Crystal record: KRb2CuO2 (I4/mmm)

KRb2CuO2 was modelled from CsNa2CuO2 (I4/mmm; itself a constructed crystal) by replacing Cs by K, then replacing Na by Rb.

Our DFT code relaxed the cell in r2SCAN, with our DFT code's soft PAW datasets, plane waves to 500 eV, Gaussian smearing of 0.1 eV. That geometry also served for the hybrid HSE06 (our DFT code). A copy was also relaxed with PBEsol (our DFT code).

Computing times, on virtual CPUs of a shared AMD EPYC server
Method | k-points | One run
r2SCAN (our DFT code) | 10×10×10 | 89 s on 1 CPU
r2SCAN (VASP) | 10×10×10 | not given
PBEsol (our DFT code) | 10×10×10 | 52 s on 1 CPU
LAK (VASP) | 10×10×10 | not given
DD-r2SCANH (our DFT code) | 6×6×6 | 38 s on 4 CPUs
HSE06 (our DFT code) | 10×10×10 | 81 s on 16 CPUs
One run is the wall time to compute the 6-atom cell from scratch, at fixed geometry with those k-points, plus any analysis of its bands, orbitals and charges, which differs between methods. One run of DD-r2SCANH (our DFT code) leaves out the run for its permittivity.

The cell's proportions changed by 29% as it relaxed. A machine-learned potential finds that this structure, once disturbed, distorts and gains at least 8 meV per atom.

The crystal is tetragonal (I4/mmm). Its primitive cell in extended XYZ format, in Å:
6
Lattice="-2.8605 2.8605 4.3389 2.8605 -2.8605 4.3389 2.8605 2.8605 -4.3389" pbc="T T T"
O 0 0 2.558
O 0 0 6.12
Rb 0 2.86 2.169
Rb 2.86 0 2.169
Cu 0 0 4.339
K 0 0 0

Rb has 4 O at 2.89 Å.

Property | Method and value
Band gap (eV) | r2SCAN gives 1.42, HSE06 gives 2.47, PBEsol gives 1.05
Formation energy (eV/atom) | r2SCAN gives −1.100, PBEsol gives −0.998
Volume per atom (Å³) | r2SCAN gives 23.67, PBEsol gives 23.23
Bulk modulus (GPa) | PBEsol gives 31
Harmonic-mean electron mass (m_e) | r2SCAN gives 1.149, HSE06 gives 1.094, PBEsol gives 1.226
Shear modulus (GPa) | PBEsol gives 12

In r2SCAN the gap is indirect; the valence edge is mainly O p and Cu d. The hybrid DD-r2SCANH in our DFT code disagrees on the band gap, giving 4.00 eV.

At 0 K, PBEsol finds no imaginary vibration at the zone centre, though the machine-learned potential SevenNet-l3i5 finds it unstable, with imaginary vibration in a supercell of 48 atoms (down to 32i cm⁻¹).